Relaxed crystal structures

Bi2SiTe5 (R-3m), relaxed in r2SCAN+rVV10:
{"group": "R-3m", "cell": {"a": 4.067, "c": 52.736}, "sites": [["Bi", "6c", 0, 0, 0.2098], ["Si", "3a", 0, 0, 0], ["Te", "3b", 0, 0, 0.5], ["Te", "6c", 0, 0, 0.3045], ["Te", "6c", 0, 0, 0.4205]]}

Bi2SiTe5 (P-1), relaxed in r2SCAN+rVV10:
{"group": "P-1", "cell": {"a": 11.277, "b": 12.141, "c": 8.618, "alpha": 90.57, "beta": 100.65, "gamma": 105.14}, "sites": [["Bi", "2i", 0.2951, 0.6999, 0.4506], ["Bi", "2i", 0.3387, 0.7134, 0.961], ["Bi", "2i", 0.1116, 0.3951, 0.6438], ["Bi", "2i", 0.0876, 0.9024, 0.1513], ["Si", "2i", 0.2943, 0.0592, 0.7081], ["Si", "2i", 0.2879, 0.3305, 0.1825], ["Te", "2i", 0.0887, 0.173, 0.1726], ["Te", "2i", 0.0987, 0.6519, 0.1491], ["Te", "2i", 0.3219, 0.4469, 0.9461], ["Te", "2i", 0.3169, 0.9637, 0.9649], ["Te", "2i", 0.1006, 0.13, 0.6274], ["Te", "2i", 0.1029, 0.6468, 0.6613], ["Te", "2i", 0.322, 0.4465, 0.4426], ["Te", "2i", 0.3138, 0.9604, 0.4575], ["Te", "2i", 0.468, 0.2362, 0.2462], ["Te", "2i", 0.4708, 0.244, 0.7352]]}

Bi2SiTe5 (P-1), relaxed in r2SCAN+rVV10:
{"group": "P-1", "cell": {"a": 7.422, "b": 7.39, "c": 57.425, "alpha": 91.36, "beta": 90.94, "gamma": 120.14}, "sites": [["Si", "2i", 0.0057, 0.0067, 0.0201], ["Bi", "2i", 0.3334, 0.6668, 0.0002], ["Te", "2i", 0.3342, 0.0137, 0.0342], ["Te", "2i", 0.0074, 0.3348, 0.0342], ["Te", "2i", 0.6863, 0.6857, 0.0342], ["Te", "2i", 0.6807, 0.0228, 0.091], ["Te", "2i", 0.0328, 0.6947, 0.091], ["Te", "2i", 0.3597, 0.3737, 0.091], ["Si", "2i", 0.3613, 0.7018, 0.1051], ["Si", "2i", 0.3727, 0.7152, 0.1453], ["Bi", "2i", 0.0336, 0.0417, 0.125], ["Bi", "2i", 0.7005, 0.3753, 0.1254], ["Te", "2i", 0.3743, 0.0432, 0.1594], ["Te", "2i", 0.0533, 0.3941, 0.1594], ["Te", "2i", 0.7013, 0.7222, 0.1594], ["Te", "2i", 0.7257, 0.0817, 0.2162], ["Te", "2i", 0.0482, 0.7306, 0.2162], ["Te", "2i", 0.4004, 0.4042, 0.2162], ["Si", "2i", 0.7284, 0.4102, 0.2303], ["Si", "2i", 0.7401, 0.4236, 0.2705], ["Bi", "2i", 0.0676, 0.084, 0.2504], ["Bi", "2i", 0.4005, 0.7498, 0.2503], ["Te", "2i", 0.4199, 0.1032, 0.2846], ["Te", "2i", 0.0681, 0.4293, 0.2846], ["Te", "2i", 0.7428, 0.7523, 0.2846], ["Te", "2i", 0.7695, 0.1134, 0.3398], ["Te", "2i", 0.1025, 0.7798, 0.3398], ["Te", "2i", 0.431, 0.4465, 0.3399], ["Bi", "2i", 0.1163, 0.1253, 0.3706], ["Bi", "2i", 0.4478, 0.7882, 0.3705], ["Bi", "2i", 0.7892, 0.457, 0.3712], ["Te", "2i", 0.4568, 0.1366, 0.4086], ["Te", "2i", 0.118, 0.4684, 0.4053], ["Te", "2i", 0.7895, 0.8022, 0.4086], ["Bi", "2i", 0.8258, 0.1575, 0.4441], ["Bi", "2i", 0.1495, 0.8048, 0.4441], ["Te", "2i", 0.4961, 0.4809, 0.4434], ["Te", "2i", 0.1755, 0.1646, 0.4731], ["Te", "2i", 0.5018, 0.8171, 0.4731], ["Te", "2i", 0.8601, 0.4937, 0.4816]]}

Bi2SiTe5 (R-3m), relaxed in r2SCAN+rVV10:
{"group": "R-3m", "cell": {"a": 4.144, "c": 50.821}, "sites": [["Bi", "6c", 0, 0, 0.1241], ["Si", "3a", 0, 0, 0], ["Te", "3b", 0, 0, 0.5], ["Te", "6c", 0, 0, 0.363], ["Te", "6c", 0, 0, 0.2454]]}

Bi2SiTe5 (P2/m), relaxed in r2SCAN+rVV10:
{"group": "P2/m", "cell": {"a": 7.637, "b": 4.161, "c": 17.831, "beta": 100.06}, "sites": [["Si", "2m", 0.1959, 0, 0.0509], ["Te", "2n", 0.3857, 0.5, 0.1031], ["Te", "2m", 0.8962, 0, 0.092], ["Te", "2m", 0.2573, 0, 0.2806], ["Te", "2n", 0.762, 0.5, 0.281], ["Bi", "2m", 0.6284, 0, 0.3808], ["Bi", "2n", 0.1285, 0.5, 0.3812], ["Te", "1c", 0, 0, 0.5], ["Te", "1h", 0.5, 0.5, 0.5]]}

Bi2SiTe5 (P-1), relaxed in r2SCAN+rVV10:
{"group": "P-1", "cell": {"a": 7.359, "b": 7.358, "c": 46.465, "alpha": 88.48, "beta": 88.49, "gamma": 120}, "sites": [["Te", "1a", 0, 0, 0], ["Bi", "2i", 0.3333, 0.6666, 0.0002], ["Te", "2i", 0.3093, 0.989, 0.0401], ["Te", "2i", 0.9841, 0.3071, 0.0401], ["Te", "2i", 0.6663, 0.6639, 0.0401], ["Te", "2i", 0.6205, 0.9578, 0.1068], ["Te", "2i", 0.9716, 0.6265, 0.1068], ["Te", "2i", 0.3029, 0.3089, 0.1068], ["Si", "2i", 0.2923, 0.625, 0.1249], ["Si", "2i", 0.2756, 0.6084, 0.1748], ["Bi", "2i", 0.951, 0.9504, 0.1488], ["Bi", "2i", 0.6174, 0.2835, 0.1495], ["Te", "2i", 0.2659, 0.9262, 0.1922], ["Te", "2i", 0.9463, 0.2752, 0.1922], ["Te", "2i", 0.5972, 0.6065, 0.1922], ["Te", "2i", 0.5804, 0.9216, 0.2623], ["Te", "2i", 0.9039, 0.5715, 0.2623], ["Te", "2i", 0.2542, 0.2452, 0.2623], ["Si", "2i", 0.5736, 0.2402, 0.2801], ["Si", "2i", 0.5569, 0.2235, 0.3299], ["Bi", "2i", 0.8986, 0.8986, 0.3049], ["Bi", "2i", 0.232, 0.5653, 0.3047], ["Te", "2i", 0.2262, 0.892, 0.3474], ["Te", "2i", 0.8767, 0.2184, 0.3474], ["Te", "2i", 0.5503, 0.5426, 0.3474], ["Te", "2i", 0.528, 0.8609, 0.4164], ["Te", "2i", 0.8616, 0.5283, 0.4163], ["Te", "2i", 0.1941, 0.1945, 0.4163], ["Bi", "2i", 0.8485, 0.8484, 0.4547], ["Bi", "2i", 0.1817, 0.515, 0.4547], ["Bi", "2i", 0.5151, 0.1819, 0.4546], ["Te", "1h", 0.5, 0.5, 0.5], ["Te", "2i", 0.1671, 0.8335, 0.5]]}

BiTe2 (P-1), no spin, relaxed in r2SCAN+rVV10:
{"group": "P-1", "cell": {"a": 7.747, "b": 7.589, "c": 20.695, "alpha": 93.55, "beta": 92.99, "gamma": 120.67}, "sites": [["Te", "2i", 0.6967, 0.0216, 0.0705], ["Te", "2i", 0.0331, 0.6932, 0.0703], ["Te", "2i", 0.3578, 0.3583, 0.0707], ["Bi", "2i", 0.0596, 0.0518, 0.1532], ["Bi", "2i", 0.3922, 0.7177, 0.1536], ["Bi", "2i", 0.7315, 0.3852, 0.1543], ["Te", "2i", 0.4178, 0.0899, 0.255], ["Te", "2i", 0.7472, 0.7473, 0.2552], ["Te", "2i", 0.0694, 0.4155, 0.248], ["Bi", "2i", 0.7991, 0.122, 0.3502], ["Bi", "2i", 0.1264, 0.7773, 0.3498], ["Te", "2i", 0.4615, 0.4504, 0.3522], ["Te", "2i", 0.1575, 0.1496, 0.4301], ["Te", "2i", 0.4839, 0.8016, 0.43], ["Te", "2i", 0.8528, 0.4828, 0.4497]]}

SiTe4 (C2/m), no spin, relaxed in r2SCAN+rVV10:
{"group": "C2/m", "cell": {"a": 8.965, "b": 11.51, "c": 6.428, "beta": 92.71}, "sites": [["Si", "4i", 0.0057, 0, 0.1809], ["Te", "4g", 0, 0.3194, 0], ["Te", "4i", 0.2636, 0, 0.345], ["Te", "8j", 0.1448, 0.176, 0.7157]]}

Bi2SiTe5 (P1), relaxed in r2SCAN+rVV10:
{"group": "P1", "cell": {"a": 7.424, "b": 7.396, "c": 57.479, "alpha": 91.48, "beta": 90.71, "gamma": 120.13}, "sites": [["Si", "1a", 0.0057, 0.0067, 0.0201], ["Si", "1a", 0.9954, 0.9933, 0.9799], ["Si", "1a", 0.3587, 0.7016, 0.1049], ["Si", "1a", 0.6426, 0.2984, 0.8951], ["Si", "1a", 0.3689, 0.715, 0.1451], ["Si", "1a", 0.6323, 0.285, 0.8549], ["Si", "1a", 0.7214, 0.4101, 0.23], ["Si", "1a", 0.2794, 0.5901, 0.7701], ["Si", "1a", 0.7323, 0.4235, 0.2702], ["Si", "1a", 0.2691, 0.5767, 0.7299], ["Bi", "1a", 0.334, 0.6668, 0.0002], ["Bi", "1a", 0.6671, 0.3332, 0.9998], ["Bi", "1a", 0.0303, 0.0415, 0.1248], ["Bi", "1a", 0.9709, 0.9585, 0.8752], ["Bi", "1a", 0.6972, 0.3752, 0.1252], ["Bi", "1a", 0.304, 0.6249, 0.8748], ["Bi", "1a", 0.06, 0.0839, 0.25], ["Bi", "1a", 0.9409, 0.9166, 0.75], ["Bi", "1a", 0.3927, 0.7495, 0.2498], ["Bi", "1a", 0.6077, 0.2502, 0.7502], ["Te", "1a", 0.3337, 0.0137, 0.0342], ["Te", "1a", 0.6674, 0.9863, 0.9658], ["Te", "1a", 0.007, 0.3346, 0.0341], ["Te", "1a", 0.9942, 0.6654, 0.9659], ["Te", "1a", 0.686, 0.6859, 0.0341], ["Te", "1a", 0.3152, 0.3141, 0.9659], ["Te", "1a", 0.6783, 0.0225, 0.0909], ["Te", "1a", 0.3229, 0.9775, 0.9091], ["Te", "1a", 0.0306, 0.6945, 0.0908], ["Te", "1a", 0.9706, 0.3055, 0.9092], ["Te", "1a", 0.3575, 0.3738, 0.0909], ["Te", "1a", 0.6437, 0.6263, 0.9091], ["Te", "1a", 0.37, 0.0429, 0.1591], ["Te", "1a", 0.6311, 0.9571, 0.8409], ["Te", "1a", 0.0492, 0.3941, 0.1591], ["Te", "1a", 0.952, 0.6059, 0.8409], ["Te", "1a", 0.697, 0.7222, 0.1592], ["Te", "1a", 0.3042, 0.2779, 0.8409], ["Te", "1a", 0.7196, 0.082, 0.2159], ["Te", "1a", 0.2817, 0.9185, 0.7842], ["Te", "1a", 0.0417, 0.7299, 0.2159], ["Te", "1a", 0.9593, 0.2699, 0.7842], ["Te", "1a", 0.3944, 0.404, 0.2157], ["Te", "1a", 0.6069, 0.5961, 0.7842], ["Te", "1a", 0.4117, 0.1017, 0.2842], ["Te", "1a", 0.5896, 0.8971, 0.7159], ["Te", "1a", 0.0604, 0.4291, 0.284], ["Te", "1a", 0.9415, 0.571, 0.7159], ["Te", "1a", 0.736, 0.7535, 0.2842], ["Te", "1a", 0.2666, 0.2479, 0.7159], ["Te", "1a", 0.7814, 0.1289, 0.3404], ["Te", "1a", 0.0991, 0.7646, 0.3404], ["Te", "1a", 0.4313, 0.4453, 0.3363], ["Bi", "1a", 0.1359, 0.1309, 0.3682], ["Bi", "1a", 0.461, 0.7812, 0.3682], ["Te", "1a", 0.8123, 0.458, 0.374], ["Te", "1a", 0.4803, 0.1391, 0.4065], ["Te", "1a", 0.1449, 0.4689, 0.4066], ["Te", "1a", 0.8099, 0.7984, 0.4065], ["Bi", "1a", 0.8273, 0.1556, 0.4446], ["Bi", "1a", 0.1531, 0.8074, 0.4446], ["Te", "1a", 0.4753, 0.4797, 0.4392], ["Te", "1a", 0.1897, 0.1728, 0.4728], ["Te", "1a", 0.5078, 0.8089, 0.4728], ["Te", "1a", 0.8542, 0.4921, 0.4764], ["Te", "1a", 0.8866, 0.845, 0.5259], ["Te", "1a", 0.5502, 0.1722, 0.5259], ["Te", "1a", 0.2171, 0.5088, 0.5264], ["Bi", "1a", 0.2253, 0.8524, 0.557], ["Bi", "1a", 0.8919, 0.1856, 0.557], ["Bi", "1a", 0.5579, 0.5189, 0.5568], ["Te", "1a", 0.5683, 0.8632, 0.5933], ["Te", "1a", 0.902, 0.5311, 0.5935], ["Te", "1a", 0.2363, 0.199, 0.5933], ["Bi", "1a", 0.9105, 0.8762, 0.6298], ["Bi", "1a", 0.5775, 0.2103, 0.6298], ["Bi", "1a", 0.2434, 0.5433, 0.6298], ["Te", "1a", 0.2518, 0.8872, 0.6605], ["Te", "1a", 0.9182, 0.2198, 0.6605], ["Te", "1a", 0.5859, 0.5537, 0.6606]]}

BiTe2 (P1), no spin, relaxed in r2SCAN+rVV10:
{"group": "P1", "cell": {"a": 7.474, "b": 7.531, "c": 13.944, "alpha": 99.07, "beta": 90.14, "gamma": 119.38}, "sites": [["Te", "1a", 0, 0, 0], ["Te", "1a", 0.3352, 0.6788, 0.0021], ["Te", "1a", 0.6619, 0.3387, 0.0064], ["Bi", "1a", 0.3698, 0.0698, 0.1557], ["Bi", "1a", 0.0306, 0.3998, 0.156], ["Bi", "1a", 0.6968, 0.7301, 0.1548], ["Bi", "1a", 0.6302, -0.0547, 0.8529], ["Bi", "1a", -0.0299, 0.6241, 0.8553], ["Bi", "1a", 0.2989, 0.2805, 0.8497], ["Te", "1a", 0.7309, 0.1194, 0.2813], ["Te", "1a", 0.0514, 0.775, 0.2818], ["Te", "1a", 0.3922, 0.4542, 0.2839], ["Te", "1a", 0.2696, -0.1066, 0.7266], ["Te", "1a", -0.0575, 0.2246, 0.7193], ["Te", "1a", 0.6097, 0.5715, 0.7259], ["Te", "1a", 0.0211, 0.0486, 0.5133], ["Te", "1a", 0.4301, 0.1805, 0.5009], ["Te", "1a", 0.4875, 0.8523, 0.4954]]}

Bi2SiTe5 (P-1), relaxed in r2SCAN+rVV10:
{"group": "P-1", "cell": {"a": 8.304, "b": 8.594, "c": 16.507, "alpha": 82.23, "beta": 74.73, "gamma": 75.1}, "sites": [["Bi", "2i", 0.0027, 0.2472, 0.4995], ["Bi", "2i", 0.1106, 0.4246, 0.6978], ["Bi", "2i", 0.2292, 0.5813, 0.9088], ["Bi", "2i", 0.2593, 0.0781, 0.8994], ["Si", "2i", 0.0352, 0.0527, 0.2629], ["Si", "2i", 0.2542, 0.8888, 0.6709], ["Te", "2i", 0.0306, 0.6044, 0.1043], ["Te", "2i", 0.041, 0.0908, 0.1083], ["Te", "2i", 0.1728, 0.7659, 0.3062], ["Te", "2i", 0.1736, 0.2513, 0.3042], ["Te", "2i", 0.2655, 0.434, 0.5104], ["Te", "2i", 0.2939, 0.9192, 0.5152], ["Te", "2i", 0.3909, 0.6009, 0.7167], ["Te", "2i", 0.3941, 0.0899, 0.7125], ["Te", "2i", 0.4661, 0.2483, 0.0853], ["Te", "2i", 0.4735, 0.7343, 0.0893]]}
